Relaxed point defects in BaTi5O11 (P21/c)

Each is one defect in a periodic cell, named by the atoms that it adds and removes. Nearby atoms may have rearranged, and its site needn't be the most stable one. Unless it was free, the lattice is the bulk crystal's, which may come from another functional.

Sr in place of one Ba atom (Ba7O88SrTi40, charge +2), loosely relaxed in r2SCAN:
136
Lattice="-6.4276 0 7.581 -8.6621 0 -7.5854 0 -14.0913 0" pbc="T T T"
Ti -9.609 -2.332 -6.419
O -8.117 -1.006 -6.23
Ti -8.088 -9.535 -6.147
O -7.867 -5.761 -5.866
O -6.657 -10.753 -5.703
Ti -6.433 -7.172 -5.567
O -8.139 -13.949 -5.297
O -10.698 -1.416 -5.014
O -9.299 -10.467 -4.776
O -9.075 -3.41 -4.751
O -7.553 -8.432 -4.47
O -5.843 -1.124 -4.449
Ti -7.582 -4.589 -4.326
Ti -5.882 -11.472 -4.099
O -6.022 -5.812 -3.991
O -4.367 -10.515 -3.78
O -11.807 -3.461 -3.749
O -10.176 -8.284 -3.602
Ti -9.983 -2.267 -3.438
Ti -8.655 -9.475 -3.293
O -10.272 -12.931 -3.197
O -8.645 -5.675 -3.118
O -8.717 -1.075 -2.953
O -7.118 -10.673 -2.871
O -6.92 -3.664 -2.82
O -5.519 -12.611 -2.637
Ti -5.156 -4.772 -2.616
Ti -12.682 -4.747 -2.604
O -11.366 -6.02 -2.5
O -3.822 -6.015 -2.477
Ti -11.27 -11.648 -2.375
Ti -3.629 -11.673 -2.201
O -11.075 -1.288 -2.071
O -3.537 -1.28 -2.061
O -9.802 -10.462 -1.958
Ba -13.113 -8.184 -2.029
Ba -5.577 -8.166 -2.016
Ti -9.769 -6.908 -2.016
O -2.238 -10.442 -1.948
O -9.599 -3.416 -1.86
Ti -9.633 -13.997 -1.764
Ba -6.296 -1.16 -1.771
Ti -2.043 -14.007 -1.748
O -8.338 -8.34 -1.73
Ti -8.094 -4.595 -1.44
O -8.035 -13.076 -1.329
Ti -6.736 -11.816 -1.218
O -13.913 -5.569 -1.213
O -6.364 -5.585 -1.215
O -12.479 -10.688 -0.982
O -4.957 -10.706 -0.981
O -12.26 -3.646 -0.955
O -4.736 -3.628 -0.947
O -10.685 -8.108 -0.809
O -3.129 -8.094 -0.792
O -10.741 -12.699 -0.66
O -3.202 -12.697 -0.657
O -9.125 -5.87 -0.62
O -1.567 -5.847 -0.6
Ti -10.732 -2.52 -0.589
Ti -3.281 -2.447 -0.572
Ti -9.448 -9.348 -0.423
Ti -1.869 -9.312 -0.381
O -9.242 -1.226 -0.206
O -1.7 -1.213 -0.189
O -7.604 -10.536 -0.051
O -0.069 -10.549 -0.042
O -7.479 -3.56 0.046
O -15 -3.484 0.05
O -13.305 -12.874 0.145
O -5.851 -12.85 0.184
Ti -13.19 -4.761 0.39
Ti -5.655 -4.756 0.401
Ti -11.833 -11.604 0.48
Ti -4.389 -11.562 0.582
O -13.484 -8.255 0.63
O -5.955 -8.21 0.623
O -11.854 -1.398 0.634
O -4.325 -1.367 0.675
O -11.946 -5.995 0.794
O -4.398 -5.985 0.803
O -2.807 -10.471 0.952
O -10.363 -10.432 0.98
O -10.128 -3.375 0.981
O -2.575 -3.368 0.987
O -8.711 -8.469 1.202
O -1.167 -8.516 1.227
Ti -8.352 -2.265 1.182
O -7.044 -0.996 1.278
Ti -6.977 -9.487 1.42
Ti -12.772 -0.126 1.647
O -6.746 -5.757 1.729
Ti -5.446 -0.114 1.742
Ba -8.778 -12.915 1.767
Sr -1.542 -12.796 1.816
O -5.491 -10.67 1.86
Ti -5.296 -7.159 2.027
Ba -9.509 -5.834 2.046
O -12.812 -3.635 1.957
O -5.268 -3.632 1.951
O -11.62 -12.768 2.148
O -4.015 -12.798 2.059
Ba -1.963 -5.903 2.057
Ti -11.325 -2.496 2.35
Ti -3.825 -2.444 2.356
O -3.709 -8.072 2.493
O -11.247 -8.042 2.502
Ti -2.403 -9.341 2.598
Ti -9.855 -9.214 2.577
O -9.564 -1.455 2.572
O -8.163 -10.391 2.815
O -7.93 -3.399 2.839
O -6.364 -13.032 2.989
O -6.419 -8.415 3.122
O -4.808 -1.152 3.168
Ti -6.439 -4.599 3.275
Ti -5.114 -11.828 3.441
O -4.899 -5.812 3.593
O -3.267 -10.637 3.728
O -10.675 -3.483 3.842
O -9.027 -8.232 3.992
Ti -8.856 -2.303 4.158
Ti -7.471 -9.468 4.32
O -9.154 -12.929 4.437
O -7.523 -5.645 4.488
O -7.604 -1.066 4.602
O -6.019 -10.689 4.756
O -5.793 -3.654 4.772
O -4.371 -12.636 5.012
Ti -8.651 -6.895 5.586
O -8.493 -3.394 5.755
Ba -5.15 -1.167 5.816
O -7.204 -8.318 5.872
Ti -6.996 -4.56 6.149
O -6.899 -13.09 6.299
Ti -5.603 -11.823 6.423

Sr in place of one Ba atom (Ba7O88SrTi40, charge +4), loosely relaxed in r2SCAN:
136
Lattice="-6.4276 0 7.581 -8.6621 0 -7.5854 0 -14.0913 0" pbc="T T T"
Ti -9.601 -2.345 -6.454
Ti -8.127 -9.498 -6.136
O -7.845 -5.74 -5.893
Sr -10.195 -12.885 -5.775
O -8.221 -0.819 -5.803
O -6.659 -10.741 -5.683
Ti -6.427 -7.172 -5.583
O -10.734 -1.418 -5.037
O -9.306 -10.474 -4.764
O -9.087 -3.418 -4.785
O -7.57 -8.432 -4.466
O -5.838 -1.122 -4.471
O -8.394 -0.127 -4.468
Ti -7.572 -4.597 -4.332
Ti -5.887 -11.481 -4.05
O -6.01 -5.801 -4.012
O -4.371 -10.522 -3.761
O -11.778 -3.459 -3.788
O -10.184 -8.295 -3.596
Ti -10.179 -2.423 -3.541
O -8.579 -1.014 -3.386
Ti -8.659 -9.479 -3.285
O -10.305 -12.928 -3.16
O -8.627 -5.669 -3.136
O -7.134 -10.686 -2.849
O -6.894 -3.66 -2.843
O -5.52 -12.624 -2.616
Ti -12.698 -4.79 -2.616
Ti -5.137 -4.776 -2.642
O -11.352 -6.017 -2.52
O -3.806 -6.006 -2.496
Ti -11.308 -11.613 -2.374
Ti -3.631 -11.666 -2.187
O -10.986 -1.281 -2.137
O -3.507 -1.281 -2.062
Ba -13.114 -8.197 -2.03
Ba -5.573 -8.182 -2.018
Ti -9.766 -6.91 -2.016
O -9.833 -10.467 -1.94
O -2.245 -10.433 -1.937
O -9.517 -3.345 -1.931
Ti -2.056 -13.989 -1.752
Ba -6.26 -1.173 -1.767
O -8.345 -8.346 -1.717
Ti -9.741 -13.885 -1.641
Ti -8.055 -4.607 -1.459
O -8.044 -13.105 -1.393
Ti -6.751 -11.825 -1.197
O -13.882 -5.555 -1.228
O -6.35 -5.587 -1.242
O -12.497 -10.725 -0.951
O -4.964 -10.722 -0.967
O -12.212 -3.633 -0.989
O -4.709 -3.641 -0.957
O -10.685 -8.093 -0.803
O -3.123 -8.068 -0.784
O -10.762 -12.745 -0.618
O -3.197 -12.699 -0.641
O -9.13 -5.839 -0.641
O -1.541 -5.822 -0.612
Ti -10.68 -2.536 -0.645
Ti -3.249 -2.501 -0.636
Ti -9.454 -9.343 -0.421
Ti -1.879 -9.306 -0.387
O -9.212 -1.218 -0.273
O -1.612 -1.196 -0.179
O -7.625 -10.563 -0.038
O -0.077 -10.536 -0.031
O -7.464 -3.554 0.021
O -14.948 -3.44 0.017
O -5.856 -12.859 0.192
O -13.398 -12.894 0.264
Ti -5.643 -4.789 0.396
Ti -13.148 -4.737 0.394
Ti -4.373 -11.55 0.604
Ti -11.892 -11.542 0.583
O -13.49 -8.255 0.628
O -5.965 -8.231 0.621
O -4.298 -1.378 0.65
O -11.881 -1.344 0.572
O -11.928 -5.992 0.786
O -4.39 -6.007 0.791
O -2.531 -3.369 0.945
O -2.808 -10.464 0.957
O -10.388 -10.449 0.987
O -10.124 -3.347 0.95
O -8.723 -8.487 1.209
O -1.174 -8.509 1.238
Ti -8.318 -2.273 1.159
O -7.037 -0.99 1.245
Ti -6.991 -9.503 1.428
Ti -12.743 -0.163 1.593
O -6.74 -5.764 1.714
Ti -5.464 -0.073 1.719
Ba -8.796 -12.9 1.811
O -5.5 -10.681 1.875
O -12.79 -3.61 1.936
O -5.262 -3.646 1.921
Ti -5.303 -7.188 2.014
Ba -1.956 -5.92 2.041
Ba -9.495 -5.847 2.022
O -4.006 -12.795 2.072
O -11.652 -12.782 2.173
Ti -3.883 -2.405 2.253
Ti -11.294 -2.496 2.362
O -3.715 -8.083 2.493
O -11.255 -8.046 2.502
O -9.55 -1.446 2.54
Ti -2.41 -9.348 2.603
Ti -9.863 -9.217 2.6
O -8.172 -10.394 2.828
O -7.909 -3.383 2.81
O -6.36 -13.041 2.987
O -6.424 -8.419 3.123
O -4.825 -1.157 3.131
Ti -6.442 -4.61 3.263
Ti -5.119 -11.824 3.46
O -4.891 -5.813 3.579
O -3.299 -10.63 3.748
O -10.649 -3.467 3.827
O -9.031 -8.23 3.996
Ti -8.815 -2.268 4.124
Ti -7.475 -9.461 4.323
O -9.155 -12.922 4.444
O -7.504 -5.635 4.477
O -7.586 -1.035 4.582
O -5.766 -3.654 4.743
O -6.033 -10.697 4.773
O -4.392 -12.636 5.045
Ti -8.64 -6.886 5.59
O -8.454 -3.378 5.722
Ba -5.121 -1.163 5.718
O -7.206 -8.312 5.876
Ti -6.957 -4.555 6.135
O -6.907 -13.089 6.31
Ti -5.64 -11.813 6.435

Sr in place of one Ba atom (Ba7O88SrTi40, charge +1, atomic moments summing to 0.9 μB), loosely relaxed in r2SCAN:
136
Lattice="-6.4276 0 7.581 -8.6621 0 -7.5854 0 -14.0913 0" pbc="T T T"
Ti -9.488 -2.239 -6.398
O -8.217 -0.932 -6.32
Ti -8.086 -9.49 -6.144
O -7.885 -5.744 -5.867
Sr -9.878 -12.94 -5.828
O -6.584 -10.65 -5.71
Ti -6.431 -7.177 -5.54
O -10.756 -1.439 -5.058
O -9.278 -10.474 -4.774
O -7.51 -12.977 -4.678
O -9.058 -3.318 -4.717
O -7.562 -8.427 -4.47
O -5.96 -1.161 -4.426
Ti -7.584 -4.563 -4.336
Ti -6.218 -11.812 -4.181
O -6.043 -5.809 -4.002
O -11.806 -3.44 -3.747
O -10.175 -8.303 -3.594
Ti -10.211 -2.333 -3.45
O -9.768 -13.562 -3.368
Ti -8.636 -9.529 -3.268
O -8.961 -0.712 -3.241
O -8.665 -5.641 -3.139
O -7.142 -10.698 -2.824
O -6.914 -3.648 -2.827
O -5.512 -12.644 -2.573
Ti -12.709 -4.778 -2.607
Ti -5.148 -4.76 -2.628
O -11.375 -6.025 -2.524
O -3.829 -6.029 -2.508
Ti -3.739 -11.626 -2.351
Ti -11.395 -11.503 -2.192
Ba -13.137 -8.17 -2.05
O -3.56 -1.288 -2.075
O -9.787 -10.501 -1.957
O -2.256 -10.455 -1.951
Ba -5.578 -8.214 -2.043
Ti -9.769 -6.932 -2.04
O -11.118 -1.294 -2.036
O -9.53 -3.295 -1.907
Ba -6.287 -1.158 -1.754
Ti -2.105 -13.974 -1.736
O -8.326 -8.326 -1.744
Ti -9.665 -13.955 -1.493
Ti -8.131 -4.572 -1.468
O -8.027 -13.085 -1.222
Ti -6.698 -11.804 -1.181
O -13.91 -5.583 -1.235
O -6.389 -5.586 -1.238
O -4.939 -10.731 -0.972
O -12.538 -10.627 -0.998
O -12.244 -3.668 -0.966
O -4.737 -3.654 -0.964
O -10.667 -8.111 -0.821
O -3.132 -8.102 -0.803
O -10.762 -12.706 -0.67
O -3.196 -12.723 -0.663
O -9.16 -5.843 -0.65
O -1.576 -5.869 -0.627
Ti -3.233 -2.498 -0.561
Ti -10.812 -2.477 -0.528
Ti -9.393 -9.316 -0.376
Ti -1.885 -9.336 -0.395
O -9.22 -1.228 -0.212
O -1.722 -1.221 -0.215
O -0.061 -10.561 -0.033
O -7.592 -10.531 -0.044
O -7.476 -3.559 0.04
O -15.028 -3.525 0.031
O -5.811 -12.878 0.212
O -13.348 -12.835 0.174
Ti -13.203 -4.775 0.4
Ti -5.672 -4.787 0.37
Ti -4.259 -11.661 0.546
Ti -11.861 -11.578 0.598
O -13.509 -8.208 0.619
O -5.947 -8.232 0.613
O -11.869 -1.382 0.659
O -4.346 -1.4 0.654
O -11.953 -5.997 0.8
O -4.407 -6.001 0.787
O -2.778 -10.473 0.95
O -10.333 -10.429 0.947
O -10.119 -3.372 0.975
O -2.595 -3.386 0.961
O -8.699 -8.495 1.211
O -1.166 -8.514 1.222
Ti -8.333 -2.321 1.219
O -7.052 -1.011 1.296
Ti -6.925 -9.536 1.448
O -6.757 -5.78 1.718
Ti -13.009 -0.078 1.745
Ba -8.784 -12.921 1.829
O -5.446 -10.698 1.847
Ti -5.453 -0.1 1.75
O -5.292 -3.656 1.936
O -12.824 -3.634 1.931
Ti -5.304 -7.19 2.008
Ba -9.513 -5.88 2.025
Ba -1.967 -5.905 2.025
O -11.548 -12.822 2.09
O -3.932 -12.823 2.07
Ti -11.359 -2.432 2.346
Ti -3.869 -2.439 2.267
O -11.256 -8.059 2.501
O -3.706 -8.08 2.494
Ti -2.389 -9.355 2.605
Ti -9.921 -9.32 2.604
O -9.592 -1.451 2.562
O -8.153 -10.42 2.807
O -7.938 -3.394 2.835
O -6.31 -13.027 2.992
O -6.413 -8.435 3.122
O -4.817 -1.17 3.156
Ti -6.459 -4.616 3.26
Ti -5.038 -11.81 3.414
O -4.9 -5.815 3.582
O -3.242 -10.654 3.738
O -10.807 -10.608 3.739
O -10.703 -3.479 3.822
O -9.04 -8.272 3.989
Ti -8.89 -2.256 4.171
Ti -7.497 -9.501 4.326
O -9.177 -12.928 4.427
O -7.531 -5.671 4.457
O -7.628 -1.045 4.585
O -6.011 -10.716 4.734
O -5.801 -3.667 4.76
O -4.323 -12.647 5.023
Ti -8.657 -6.92 5.552
O -8.493 -3.404 5.722
Ba -5.19 -1.16 5.818
O -7.204 -8.333 5.861
Ti -7.009 -4.567 6.147
O -6.922 -13.083 6.314
Ti -5.63 -11.81 6.405

Sr in place of one Ba atom (Ba7O88SrTi40, charge +3, atomic moments summing to 0.8 μB), loosely relaxed in r2SCAN:
136
Lattice="-6.4276 0 7.581 -8.6621 0 -7.5854 0 -14.0913 0" pbc="T T T"
Ti -9.445 -2.257 -6.459
O -8.146 -0.956 -6.359
Ti -8.13 -9.492 -6.132
O -7.849 -5.741 -5.892
Sr -10.129 -12.966 -5.704
O -6.673 -10.719 -5.658
Ti -6.431 -7.174 -5.563
O -10.673 -1.379 -5.058
O -9.312 -10.471 -4.759
O -9.032 -3.339 -4.777
O -7.574 -8.427 -4.455
O -5.887 -1.179 -4.49
Ti -7.556 -4.586 -4.339
O -8.247 -13.983 -4.179
Ti -5.912 -11.542 -4.048
O -6.016 -5.803 -4.014
O -4.39 -10.561 -3.774
O -11.742 -3.441 -3.797
O -10.183 -8.293 -3.591
Ti -10.188 -2.375 -3.551
Ti -8.656 -9.492 -3.273
O -8.518 -0.849 -3.27
O -10.347 -12.92 -3.111
O -8.634 -5.651 -3.146
O -7.154 -10.709 -2.839
O -6.882 -3.655 -2.845
O -5.529 -12.635 -2.576
Ti -12.698 -4.789 -2.628
Ti -5.125 -4.761 -2.634
O -11.351 -6.017 -2.533
O -3.812 -6.02 -2.507
Ti -11.338 -11.592 -2.347
Ti -3.642 -11.671 -2.193
O -10.986 -1.268 -2.133
O -3.515 -1.303 -2.099
Ba -13.115 -8.199 -2.029
Ba -5.578 -8.187 -2.02
Ti -9.763 -6.912 -2.027
O -9.841 -10.458 -1.93
O -2.251 -10.441 -1.935
O -9.5 -3.318 -1.943
Ti -2.07 -14.009 -1.744
O -8.346 -8.342 -1.716
Ba -6.223 -1.171 -1.738
Ti -9.756 -13.863 -1.584
Ti -8.064 -4.595 -1.471
O -8.068 -13.078 -1.308
O -13.868 -5.58 -1.253
Ti -6.748 -11.822 -1.165
O -6.357 -5.59 -1.246
O -4.962 -10.72 -0.953
O -4.707 -3.656 -0.971
O -12.208 -3.643 -0.998
O -12.508 -10.706 -0.936
O -10.684 -8.084 -0.804
O -3.129 -8.081 -0.794
O -9.132 -5.831 -0.65
O -10.781 -12.728 -0.572
O -3.208 -12.705 -0.639
O -1.545 -5.851 -0.626
Ti -10.68 -2.534 -0.641
Ti -3.19 -2.52 -0.612
Ti -9.462 -9.341 -0.406
Ti -1.88 -9.312 -0.382
O -9.211 -1.212 -0.263
O -1.692 -1.22 -0.232
O -7.63 -10.544 -0.031
O -0.083 -10.517 -0.034
O -14.976 -3.521 0.002
O -7.45 -3.547 0.012
O -5.849 -12.856 0.212
O -13.41 -12.842 0.252
Ti -13.148 -4.757 0.383
Ti -5.641 -4.783 0.374
Ti -11.932 -11.557 0.608
Ti -4.347 -11.565 0.606
O -13.498 -8.245 0.636
O -5.969 -8.229 0.62
O -11.841 -1.353 0.578
O -4.314 -1.383 0.637
O -11.93 -6.01 0.785
O -4.394 -6.009 0.779
O -10.104 -3.362 0.931
O -2.807 -10.455 0.963
O -10.395 -10.442 0.994
O -2.549 -3.354 0.95
O -8.731 -8.486 1.22
O -1.181 -8.499 1.241
Ti -8.308 -2.278 1.16
O -7.033 -0.991 1.26
Ti -6.983 -9.506 1.436
Ti -12.874 -0.251 1.573
O -6.741 -5.763 1.704
Ti -5.449 -0.086 1.745
Ba -8.818 -12.912 1.827
O -5.497 -10.681 1.876
O -12.773 -3.635 1.913
O -5.259 -3.644 1.918
Ti -5.304 -7.181 2.011
Ba -9.499 -5.857 2.02
Ba -1.957 -5.89 2.023
O -3.991 -12.793 2.088
O -11.736 -12.806 2.186
Ti -3.865 -2.424 2.212
Ti -11.285 -2.489 2.339
O -11.26 -8.054 2.514
O -3.715 -8.074 2.492
O -9.554 -1.452 2.531
Ti -2.408 -9.339 2.609
Ti -9.877 -9.242 2.594
O -8.175 -10.402 2.827
O -7.909 -3.387 2.799
O -6.359 -13.04 2.994
O -6.429 -8.417 3.123
O -4.783 -1.157 3.131
Ti -6.455 -4.608 3.251
Ti -5.12 -11.819 3.458
O -4.884 -5.806 3.56
O -3.308 -10.61 3.766
O -10.648 -3.487 3.803
O -9.042 -8.247 3.999
Ti -8.83 -2.262 4.132
Ti -7.482 -9.468 4.323
O -9.178 -12.929 4.444
O -7.508 -5.659 4.452
O -7.588 -1.037 4.573
O -5.764 -3.665 4.736
O -6.037 -10.689 4.766
O -4.406 -12.628 5.054
Ti -8.649 -6.904 5.572
O -8.447 -3.404 5.699
Ba -5.138 -1.169 5.754
O -7.208 -8.318 5.871
Ti -6.957 -4.584 6.125
O -6.925 -13.089 6.31
Ti -5.658 -11.812 6.436

Sr in place of one Ba atom (Ba15O176SrTi80), relaxed in r2SCAN:
272
Lattice="-2.2345 0 -15.1664 13.9724 0 -7.5787 -1.1172 -14.0913 -7.5832" pbc="T T T"
Sr 9.371 -13.014 -28.347
O 9.995 -10.458 -27.522
Ti 10.645 -9.506 -26.014
O 8.991 -12.922 -25.921
O 6.239 -12.635 -25.316
Ti 7.994 -11.621 -25.091
Ti 9.517 -6.919 -24.772
O 9.47 -10.452 -24.696
Ti 2.094 -13.959 -24.514
Ti 9.637 -13.965 -24.495
O 10.953 -8.331 -24.476
Ti 11.155 -4.572 -24.181
O 3.7 -13.075 -24.042
O 11.239 -13.076 -24.038
Ti 5.018 -11.811 -23.935
O 6.794 -10.713 -23.725
O 8.604 -8.098 -23.551
O 0.984 -12.708 -23.42
O 8.522 -12.713 -23.418
O 10.159 -5.872 -23.365
Ti 9.855 -9.325 -23.132
O 4.135 -10.53 -22.796
O 11.68 -10.528 -22.795
O -1.637 -12.864 -22.559
O 5.896 -12.863 -22.543
Ti 6.083 -4.765 -22.358
Ti -0.101 -11.637 -22.216
Ti 7.438 -11.64 -22.206
O 5.782 -8.216 -22.126
O 7.336 -5.99 -21.941
O 1.388 -10.447 -21.795
O 8.926 -10.446 -21.794
O 9.152 -3.363 -21.754
Ti 10.91 -2.261 -21.557
O 3.021 -8.499 -21.529
O 10.566 -8.498 -21.53
Ti 4.781 -9.509 -21.306
Ba 2.948 -12.925 -20.996
Ba 10.495 -12.926 -20.989
O 4.982 -5.763 -21.021
O -1.276 -10.681 -20.911
O 6.258 -10.688 -20.904
O 6.465 -3.641 -20.792
O 0.18 -12.808 -20.673
O 7.738 -12.809 -20.674
Ti 6.425 -7.172 -20.719
Ba 2.225 -5.881 -20.708
Ba 9.774 -5.877 -20.705
Ti 7.937 -2.462 -20.391
O 0.481 -8.062 -20.251
O 8.029 -8.059 -20.25
O 9.699 -1.422 -20.166
Ti 1.803 -9.323 -20.141
Ti 9.348 -9.323 -20.141
O 3.576 -10.422 -19.935
O 11.122 -10.419 -19.937
O 3.798 -3.4 -19.904
O 11.339 -3.386 -19.903
O -2.205 -13.002 -19.791
O 5.384 -13.037 -19.757
O -2.246 -8.433 -19.632
O 5.307 -8.423 -19.628
O 6.943 -1.167 -19.572
Ti 5.283 -4.595 -19.485
Ti -0.922 -11.808 -19.347
Ti 6.635 -11.81 -19.335
O -0.72 -5.821 -19.154
O 6.828 -5.816 -19.154
O 0.913 -10.601 -19.005
O 8.463 -10.604 -19.004
O 1.048 -3.487 -18.908
O 8.595 -3.479 -18.905
O 2.682 -8.27 -18.755
O 10.226 -8.269 -18.755
Ti 2.872 -2.278 -18.568
Ti 10.415 -2.272 -18.565
Ti 4.226 -9.496 -18.422
Ti 11.772 -9.493 -18.424
O 2.568 -12.917 -18.337
O 10.117 -12.922 -18.33
O 4.2 -5.664 -18.28
O 11.744 -5.66 -18.28
O 11.663 -1.041 -18.15
O 4.124 -1.051 -18.15
O -1.837 -10.69 -18.006
O 5.716 -10.687 -17.998
O 5.933 -3.666 -17.973
Ti 0.16 -4.766 -17.769
Ti 7.706 -4.765 -17.767
O -0.201 -12.636 -17.747
O 7.355 -12.636 -17.736
O 1.479 -6.03 -17.658
O 9.025 -6.029 -17.657
Ti 1.565 -11.624 -17.52
Ti 9.117 -11.627 -17.517
Ba -0.267 -8.208 -17.205
Ba 7.283 -8.211 -17.2
Ti 3.083 -6.917 -17.188
Ti 10.63 -6.917 -17.186
O 1.769 -1.276 -17.234
O 9.311 -1.278 -17.227
O 3.042 -10.446 -17.117
O 10.593 -10.447 -17.118
O 3.249 -3.398 -17
O 10.798 -3.394 -17.002
Ti 3.217 -13.957 -16.929
Ti 10.763 -13.959 -16.909
O 4.527 -8.326 -16.888
O 12.073 -8.323 -16.89
Ba 6.561 -1.161 -16.913
Ti 4.724 -4.576 -16.603
Ti 12.272 -4.576 -16.601
O 4.823 -13.074 -16.453
O 12.367 -13.077 -16.461
Ti -1.41 -11.812 -16.353
O -1.059 -5.583 -16.378
O 6.487 -5.587 -16.381
Ti 6.149 -11.814 -16.341
O 0.36 -10.716 -16.148
O 7.922 -10.723 -16.135
O 0.582 -3.64 -16.118
O 8.127 -3.644 -16.113
O 2.174 -8.098 -15.966
O 9.723 -8.1 -15.964
O 2.095 -12.71 -15.839
O 9.646 -12.715 -15.837
O 3.728 -5.871 -15.783
O 11.274 -5.871 -15.781
Ti 9.61 -2.45 -15.694
Ti 2.062 -2.442 -15.696
Ti 10.977 -9.33 -15.551
Ti 3.428 -9.325 -15.549
O 3.607 -1.221 -15.361
O 11.156 -1.22 -15.364
O 5.254 -10.535 -15.209
O 12.799 -10.52 -15.224
O 5.372 -3.557 -15.113
O -2.166 -3.536 -15.118
O -0.53 -12.864 -14.967
O 7.027 -12.87 -14.956
Ti -0.343 -4.754 -14.777
Ti 7.2 -4.767 -14.776
Ti 8.594 -11.655 -14.621
Ti 1.014 -11.64 -14.632
O -0.646 -8.209 -14.547
O 6.899 -8.221 -14.543
O 0.961 -1.372 -14.497
O 8.53 -1.379 -14.487
O 0.908 -5.982 -14.359
O 8.453 -5.993 -14.359
O 10.06 -10.454 -14.21
O 2.5 -10.445 -14.213
O 2.708 -3.364 -14.18
O 10.263 -3.375 -14.182
Ti 4.485 -2.277 -13.974
Ti 12.038 -2.278 -13.972
O 4.143 -8.504 -13.947
O 11.685 -8.51 -13.939
O 5.807 -1.015 -13.867
O -1.79 -0.949 -13.853
Ti -1.643 -9.506 -13.727
Ti 5.909 -9.522 -13.72
Ba 4.072 -12.927 -13.411
O -1.446 -5.755 -13.441
O 6.1 -5.765 -13.438
Ti -0.158 -0.108 -13.416
Ti 7.411 -0.127 -13.394
O -0.169 -10.685 -13.328
O 7.387 -10.692 -13.321
O 0.032 -3.632 -13.21
O 7.582 -3.643 -13.211
O 1.314 -12.808 -13.098
O 8.906 -12.817 -13.085
Ti -0.002 -7.166 -13.139
Ti 7.544 -7.177 -13.138
Ba 3.343 -5.875 -13.126
Ba 10.891 -5.885 -13.123
Ti 9.057 -2.466 -12.808
Ti 1.501 -2.442 -12.809
O 1.603 -8.055 -12.672
O 9.147 -8.069 -12.671
Ti 2.923 -9.319 -12.561
Ti 10.466 -9.335 -12.562
O 10.818 -1.455 -12.588
O 3.269 -1.446 -12.587
O 4.695 -10.424 -12.352
O 4.91 -3.398 -12.321
O 12.46 -3.398 -12.322
O -1.038 -13.036 -12.178
O 6.521 -13.032 -12.183
O -1.119 -8.419 -12.05
O 6.43 -8.428 -12.044
O 0.49 -1.151 -12
O 8.057 -1.171 -11.988
Ti -1.147 -4.586 -11.905
Ti 6.4 -4.595 -11.904
Ti 0.212 -11.807 -11.759
Ti 7.771 -11.807 -11.759
O 0.398 -5.811 -11.575
O 7.945 -5.822 -11.571
O 2.037 -10.599 -11.422
O 9.578 -10.605 -11.411
O 2.153 -3.47 -11.322
O 9.708 -3.488 -11.322
O 3.803 -8.269 -11.175
O 11.344 -8.281 -11.176
Ti 3.985 -2.274 -10.985
Ti 11.534 -2.274 -10.982
O 3.685 -12.916 -10.754
Ti 5.345 -9.496 -10.84
O 5.319 -5.665 -10.699
O 12.864 -5.664 -10.694
O 12.785 -1.055 -10.561
O 5.239 -1.049 -10.569
O -0.714 -10.685 -10.427
O 6.835 -10.691 -10.422
O -0.496 -3.662 -10.391
O 7.052 -3.669 -10.392
O 0.927 -12.629 -10.159
Ti 1.278 -4.762 -10.188
Ti 8.825 -4.769 -10.185
O 2.599 -6.025 -10.082
O 10.145 -6.033 -10.078
Ti 2.685 -11.62 -9.934
Ba 0.854 -8.205 -9.618
Ba 8.4 -8.209 -9.619
Ti 4.201 -6.916 -9.608
O 2.887 -1.274 -9.646
O 10.428 -1.283 -9.644
O 4.164 -10.446 -9.533
O 4.369 -3.399 -9.422
O 11.912 -3.401 -9.416
O 5.645 -8.324 -9.306
Ba 0.131 -1.161 -9.333
Ba 7.672 -1.167 -9.331
Ti 5.844 -4.578 -9.021
Ti -0.298 -11.811 -8.765
O 0.059 -5.585 -8.801
O 7.606 -5.589 -8.797
O 1.485 -10.71 -8.561
O 1.702 -3.642 -8.532
O 9.246 -3.647 -8.529
O 3.292 -8.098 -8.386
O 4.845 -5.872 -8.201
Ti 3.19 -2.447 -8.114
Ti 10.729 -2.449 -8.113
Ti 4.545 -9.324 -7.968
O 4.735 -1.224 -7.78
O 12.268 -1.222 -7.778
O -1.051 -3.557 -7.533
O 6.495 -3.558 -7.532
Ti 0.775 -4.766 -7.195
O 0.465 -8.224 -6.96
O 2.106 -1.378 -6.908
O 9.645 -1.381 -6.906
O 2.022 -5.998 -6.778
O 3.838 -3.374 -6.601
Ti 5.614 -2.276 -6.391
O -0.616 -1.013 -6.287
O 6.935 -1.014 -6.281
Ti -0.532 -9.529 -6.144
O -0.329 -5.765 -5.857
Ti 0.989 -0.125 -5.818
Ti 8.541 -0.122 -5.818
Ti 1.107 -7.18 -5.557
O 1.157 -3.644 -5.63
Ti 2.632 -2.466 -5.23
O 4.393 -1.455 -5.006
O 1.634 -1.169 -4.411
Ti -0.026 -4.595 -4.322
O 0.623 -3.666 -2.811
Ba 1.251 -1.158 -1.758
